Relaxed point defects in Mg2CuAg (P4/mmm)

Each is one defect in a periodic cell, named by the atoms that it adds and removes. Nearby atoms may have rearranged, and its site needn't be the most stable one. Unless it was free, the lattice is the bulk crystal's, which may come from another functional.

One interstitial N atom (Ag12Cu12Mg24N), relaxed in r2SCAN with the lattice free:
49
Lattice="6.4456 0 6.6303 6.4456 0 -6.6303 0 9.4246 0" pbc="T T T"
Mg 6.449 0.015 -5.138
Mg 6.449 3.119 -5.138
Mg 6.449 6.28 -5.069
Ag 4.852 1.567 -3.362
Ag 8.045 1.567 -3.362
Ag 4.902 4.687 -3.263
Ag 7.996 4.687 -3.263
Ag 4.902 7.872 -3.263
Ag 7.996 7.872 -3.263
Mg 3.186 3.193 -1.602
Mg 9.711 3.193 -1.602
Mg 3.184 6.28 -1.633
Mg 9.713 6.28 -1.633
Mg 3.186 9.366 -1.602
Mg 9.711 9.366 -1.602
Mg 6.449 0.043 -1.46
Mg 6.449 3.091 -1.46
Mg 6.449 6.28 -1.5
Cu 1.814 1.567 -0.01
Cu 4.513 1.567 -0.01
N 6.449 1.567 -0.01
Cu 8.384 1.567 -0.01
Cu 11.083 1.567 -0.01
Cu 1.623 4.774 -0.01
Cu 4.724 4.815 -0.01
Cu 8.174 4.815 -0.01
Cu 11.275 4.774 -0.01
Cu 4.724 7.744 -0.01
Cu 8.174 7.744 -0.01
Cu 1.623 7.786 -0.01
Cu 11.275 7.786 -0.01
Mg 6.449 0.043 1.44
Mg 6.449 3.091 1.44
Mg 6.449 6.28 1.481
Mg 3.186 3.193 1.583
Mg 9.711 3.193 1.583
Mg 3.184 6.28 1.613
Mg 9.713 6.28 1.613
Mg 3.186 9.366 1.583
Mg 9.711 9.366 1.583
Ag 4.902 4.687 3.244
Ag 7.996 4.687 3.244
Ag 4.902 7.872 3.244
Ag 7.996 7.872 3.244
Ag 4.852 1.567 3.343
Ag 8.045 1.567 3.343
Mg 6.449 6.28 5.05
Mg 6.449 0.015 5.119
Mg 6.449 3.119 5.119

One Cu vacancy (Ag12Cu11Mg24), relaxed in r2SCAN:
47
Lattice="6.3748 -3.1874 -6.5401 6.3748 3.1874 6.5401 3.1874 -6.3748 6.5401" pbc="T T T"
Mg 6.397 -3.165 -5.045
Ag 7.977 -4.76 -3.283
Ag 7.966 -1.595 -3.239
Mg 6.372 -3.192 -1.513
Mg 9.562 -3.183 -1.519
Cu 4.781 -4.778 0.009
Cu 7.992 -4.79 0.003
Cu 11.156 -4.72 0.003
Cu 4.758 -1.585 -0.003
Cu 7.969 -1.597 -0.009
Cu 11.178 -1.605 0.004
Mg 6.376 -6.37 1.52
Mg 9.578 -6.392 1.505
Mg 3.188 -3.192 1.519
Mg 6.378 -3.183 1.513
Mg 9.555 -3.181 1.534
Mg 12.754 -3.189 1.541
Mg 3.172 0.018 1.501
Mg 6.377 -0.009 1.534
Mg 9.555 -0.007 1.529
Ag 4.784 -4.78 3.239
Ag 7.982 -7.969 3.256
Ag 7.955 -4.781 3.284
Ag 11.154 -4.799 3.259
Ag 4.772 -1.615 3.283
Ag 7.961 -1.597 3.274
Ag 11.164 -1.59 3.266
Mg 6.359 -6.358 5.035
Mg 9.561 -6.38 5.021
Mg 12.752 -6.379 5.021
Mg 3.203 -3.206 5.039
Mg 6.353 -3.21 5.045
Mg 9.57 -3.18 5.011
Mg 12.747 -3.179 5.006
Mg 6.37 0.002 4.999
Mg 9.57 -0.007 5.006
Cu 8.031 -4.78 6.54
Cu 11.156 -4.781 6.54
Cu 14.281 -4.782 6.541
Cu 7.947 -1.582 6.536
Cu 7.969 1.533 6.537
Mg 6.361 -3.204 8.046
Mg 9.56 -3.183 8.059
Ag 7.956 -4.781 9.798
Ag 11.158 -4.763 9.822
Ag 7.981 -1.593 9.822
Mg 9.576 -3.171 11.574
